Relaxed structures: P-6m2 NbN(10-10) on I41/amd TbPO4(100)

10 cells of NbN(10-10) on 2 of TbPO4(100), with [1-210] along [001]; the film is strained by +2.4% and −4.2% in the plane and +0.2% along its normal. The learned potential PET-MAD placed the film on the substrate, for up to three pairs of terminations. DFT then relaxed up to 6 Å on each side of the interface, with the rest of the substrate held and the rest of the film rigid, and the same atoms of each slab alone.

The interface (50 N, 50 Nb, 96 O, 24 P and 24 Tb atoms), relaxed in r2SCAN+rVV10:
244
Lattice="6.0399 0 0 0 13.7642 0 0 0 46.08" pbc="T T F"
O 5.518 0 6.967
O 5.049 3.44 6.967
O 5.518 6.882 6.967
O 5.049 10.322 6.967
P 4.508 0 8.087
O 3.502 1.188 8.076
O 1.026 2.253 8.076
P 0.02 3.441 8.086
O 1.025 4.63 8.073
O 3.503 5.694 8.074
P 4.508 6.882 8.087
O 3.502 8.07 8.076
O 1.026 9.135 8.076
P 0.02 10.323 8.086
O 1.025 11.512 8.073
O 3.503 12.576 8.074
Tb 1.411 0 8.205
Tb 3.116 3.442 8.207
Tb 1.411 6.882 8.205
Tb 3.116 10.324 8.207
O 5.404 -0.001 9.374
O 5.165 3.442 9.374
O 5.404 6.881 9.374
O 5.165 10.324 9.374
O 2.487 3.443 10.387
O 2.041 6.881 10.387
O 2.487 10.325 10.387
O 2.041 13.763 10.387
P 3.014 0 11.585
Tb 6.023 0.001 11.586
O 3.969 1.207 11.587
O 0.559 2.235 11.587
P 1.515 3.442 11.586
Tb 4.546 3.442 11.585
O 0.559 4.648 11.59
O 3.97 5.676 11.589
P 3.014 6.882 11.585
Tb 6.023 6.883 11.586
O 3.969 8.089 11.587
O 0.559 9.117 11.587
P 1.515 10.324 11.586
Tb 4.546 10.324 11.585
O 0.559 11.53 11.59
O 3.97 12.558 11.589
O 2.064 0 12.793
O 2.465 3.441 12.793
O 2.064 6.882 12.793
O 2.465 10.323 12.793
O 5.485 0 13.825
O 5.085 3.441 13.825
O 5.485 6.882 13.825
O 5.085 10.323 13.825
Tb 1.51 0 15.03
P 4.53 0 15.03
O 3.575 1.205 15.03
O 0.955 2.236 15.03
P 0 3.441 15.03
Tb 3.02 3.441 15.03
O 0.955 4.646 15.03
O 3.575 5.677 15.03
Tb 1.51 6.882 15.03
P 4.53 6.882 15.03
O 3.575 8.087 15.03
O 0.955 9.118 15.03
P 0 10.323 15.03
Tb 3.02 10.323 15.03
O 0.955 11.528 15.03
O 3.575 12.559 15.03
O 5.485 0 16.235
O 5.085 3.441 16.235
O 5.485 6.882 16.235
O 5.085 10.323 16.235
O 2.064 0 17.266
O 2.465 3.441 17.266
O 2.064 6.882 17.266
O 2.465 10.323 17.266
Tb 0 0 18.471
P 3.02 0 18.471
O 3.975 1.205 18.471
O 0.555 2.236 18.471
P 1.51 3.441 18.471
Tb 4.53 3.441 18.471
O 0.555 4.646 18.471
O 3.975 5.677 18.471
Tb 0 6.882 18.471
P 3.02 6.882 18.471
O 3.975 8.087 18.471
O 0.555 9.118 18.471
P 1.51 10.323 18.471
Tb 4.53 10.323 18.471
O 0.555 11.528 18.471
O 3.975 12.559 18.471
O 2.064 0 19.676
O 2.465 3.441 19.676
O 2.064 6.882 19.676
O 2.465 10.323 19.676
O 5.485 0 20.707
O 5.085 3.441 20.707
O 5.485 6.882 20.707
O 5.085 10.323 20.707
O 0.947 2.229 21.927
Tb 3.019 3.437 21.902
P 6.027 3.437 21.927
O 0.951 4.641 21.928
O 3.579 5.68 21.927
Tb 1.51 6.884 21.902
P 4.542 6.884 21.927
O 3.583 8.092 21.929
Tb 3.007 10.325 21.906
P 6.019 10.337 21.933
O 0.951 11.533 21.91
O 3.579 12.553 21.909
P 4.551 13.748 21.933
Tb 1.522 13.76 21.906
O 3.596 1.195 21.953
O 0.933 9.126 21.952
O 5.052 3.434 23.121
O 5.518 6.886 23.121
O 5.045 10.381 23.134
O 5.525 13.704 23.133
O 2.449 3.416 24.125
O 2.081 6.898 24.126
O 2.405 10.372 24.142
O 2.125 13.707 24.142
O 4.157 1.2 25.191
O 0.456 4.644 25.227
O 4.074 5.669 25.227
O 0.372 9.113 25.187
P 3.114 0.082 25.325
O 0.496 2.261 25.308
P 1.444 3.47 25.297
P 3.086 6.842 25.298
O 4.033 8.052 25.311
P 1.415 10.231 25.324
Tb 4.455 3.441 25.367
Tb 0.075 6.872 25.368
Tb 4.399 10.317 25.398
Tb 0.13 13.759 25.397
O 0.536 11.493 25.482
O 3.992 12.584 25.482
O 2.169 0.406 26.477
O 2.381 3.589 26.498
O 2.148 6.719 26.498
O 2.359 9.905 26.477
N 3.857 2.38 28.248
N 0.67 7.925 28.246
N 0.696 2.378 28.296
N 3.838 5.147 28.277
N 0.689 5.157 28.276
N 3.831 7.927 28.297
N 3.865 10.685 28.288
N 0.663 13.384 28.287
N 0.704 10.678 28.362
N 3.823 13.39 28.362
Nb 2.268 1.009 28.767
Nb 2.256 3.768 28.765
Nb 2.271 6.536 28.765
Nb 2.259 9.296 28.768
Nb 5.293 3.774 28.946
Nb 5.274 6.531 28.946
Nb 2.263 12.034 28.913
Nb 5.278 1.02 28.966
Nb 5.289 9.285 28.966
Nb 5.283 12.034 28.983
N 2.269 2.399 30.585
N 2.264 5.152 30.589
N 2.257 7.906 30.585
N 2.272 10.657 30.631
N 2.255 13.412 30.631
N 5.284 2.401 30.687
N 5.284 5.152 30.682
N 5.283 7.904 30.687
N 5.282 10.652 30.706
N 5.285 13.417 30.706
Nb 0.769 1.028 31.492
Nb 3.759 1.027 31.493
Nb 0.772 3.777 31.484
Nb 3.757 3.777 31.482
Nb 0.77 6.527 31.482
Nb 3.756 6.527 31.484
Nb 0.769 9.277 31.493
Nb 3.759 9.277 31.492
Nb 0.766 12.034 31.509
Nb 3.762 12.035 31.509
N 0.755 2.399 33.214
N 3.775 2.399 33.214
N 0.755 5.152 33.214
N 3.775 5.152 33.214
N 0.755 7.905 33.214
N 3.775 7.905 33.214
N 0.755 10.658 33.214
N 3.775 10.658 33.214
N 0.755 13.411 33.214
N 3.775 13.411 33.214
Nb 2.261 1.023 34.059
Nb 5.281 1.023 34.059
Nb 2.261 3.776 34.059
Nb 5.281 3.776 34.059
Nb 2.261 6.529 34.059
Nb 5.281 6.529 34.059
Nb 2.261 9.282 34.059
Nb 5.281 9.282 34.059
Nb 2.261 12.034 34.059
Nb 5.281 12.034 34.059
N 2.261 2.4 35.776
N 5.281 2.4 35.776
N 2.261 5.153 35.776
N 5.281 5.153 35.776
N 2.261 7.906 35.776
N 5.281 7.906 35.776
N 2.261 10.659 35.776
N 5.281 10.659 35.776
N 2.261 13.412 35.776
N 5.281 13.412 35.776
Nb 0.751 1.024 36.628
Nb 3.771 1.024 36.628
Nb 0.751 3.777 36.628
Nb 3.771 3.777 36.628
Nb 0.751 6.529 36.628
Nb 3.771 6.529 36.628
Nb 0.751 9.282 36.628
Nb 3.771 9.282 36.628
Nb 0.751 12.035 36.628
Nb 3.771 12.035 36.628
N 0.752 2.399 38.332
N 3.772 2.399 38.332
N 0.752 5.152 38.332
N 3.772 5.152 38.332
N 0.752 7.905 38.332
N 3.772 7.905 38.332
N 0.752 10.658 38.332
N 3.772 10.658 38.332
N 0.752 13.411 38.332
N 3.772 13.411 38.332
Nb 2.261 1.027 39.163
Nb 5.281 1.027 39.163
Nb 2.261 3.779 39.163
Nb 5.281 3.779 39.163
Nb 2.261 6.532 39.163
Nb 5.281 6.532 39.163
Nb 2.261 9.285 39.163
Nb 5.281 9.285 39.163
Nb 2.261 12.038 39.163
Nb 5.281 12.038 39.163

The strained slab of P-6m2 NbN(10-10) alone (50 N and 50 Nb atoms), relaxed in r2SCAN+rVV10:
100
Lattice="6.0399 0 0 0 13.7642 0 0 0 24" pbc="T T F"
N 0.752 2.397 6.568
N 3.772 2.397 6.568
N 0.752 5.149 6.568
N 3.772 5.149 6.568
N 0.752 7.902 6.568
N 3.772 7.902 6.568
N 0.752 10.655 6.568
N 3.772 10.655 6.568
N 0.752 13.408 6.568
N 3.772 13.408 6.568
Nb 2.263 1.02 7.174
Nb 5.283 1.02 7.174
Nb 2.263 3.773 7.174
Nb 5.282 3.773 7.174
Nb 2.263 6.526 7.174
Nb 5.283 6.526 7.174
Nb 2.263 9.279 7.174
Nb 5.283 9.279 7.174
Nb 2.263 12.032 7.174
Nb 5.283 12.032 7.174
N 2.263 2.397 8.934
N 5.283 2.397 8.934
N 2.263 5.149 8.934
N 5.283 5.149 8.934
N 2.263 7.902 8.934
N 5.283 7.902 8.934
N 2.263 10.655 8.934
N 5.283 10.655 8.934
N 2.263 13.408 8.934
N 5.283 13.408 8.934
Nb 0.753 1.02 9.779
Nb 3.773 1.02 9.779
Nb 0.753 3.773 9.779
Nb 3.773 3.773 9.779
Nb 0.753 6.526 9.779
Nb 3.773 6.526 9.779
Nb 0.753 9.279 9.779
Nb 3.773 9.279 9.779
Nb 0.753 12.031 9.779
Nb 3.773 12.031 9.779
N 0.754 2.396 11.502
N 3.774 2.396 11.502
N 0.754 5.149 11.502
N 3.774 5.149 11.502
N 0.754 7.902 11.502
N 3.774 7.902 11.502
N 0.754 10.655 11.502
N 3.774 10.655 11.502
N 0.754 13.408 11.502
N 3.774 13.408 11.502
Nb 2.261 1.02 12.348
Nb 5.281 1.02 12.348
Nb 2.261 3.773 12.348
Nb 5.281 3.773 12.348
Nb 2.261 6.526 12.348
Nb 5.281 6.526 12.348
Nb 2.261 9.279 12.348
Nb 5.281 9.279 12.348
Nb 2.261 12.031 12.348
Nb 5.281 12.031 12.348
N 2.261 2.397 14.065
N 5.281 2.397 14.065
N 2.261 5.15 14.065
N 5.281 5.15 14.065
N 2.261 7.903 14.065
N 5.281 7.903 14.065
N 2.261 10.656 14.065
N 5.281 10.656 14.065
N 2.261 13.409 14.065
N 5.281 13.409 14.065
Nb 0.751 1.021 14.917
Nb 3.771 1.021 14.917
Nb 0.751 3.774 14.917
Nb 3.771 3.774 14.917
Nb 0.751 6.526 14.917
Nb 3.771 6.526 14.917
Nb 0.751 9.279 14.917
Nb 3.771 9.279 14.917
Nb 0.751 12.032 14.917
Nb 3.771 12.032 14.917
N 0.751 2.396 16.621
N 3.771 2.396 16.621
N 0.751 5.149 16.621
N 3.771 5.149 16.621
N 0.751 7.902 16.621
N 3.771 7.902 16.621
N 0.751 10.655 16.621
N 3.771 10.655 16.621
N 0.751 13.407 16.621
N 3.771 13.407 16.621
Nb 2.261 1.024 17.452
Nb 5.281 1.024 17.452
Nb 2.261 3.776 17.452
Nb 5.281 3.776 17.452
Nb 2.261 6.529 17.452
Nb 5.281 6.529 17.452
Nb 2.261 9.282 17.452
Nb 5.281 9.282 17.452
Nb 2.261 12.035 17.452
Nb 5.281 12.035 17.452
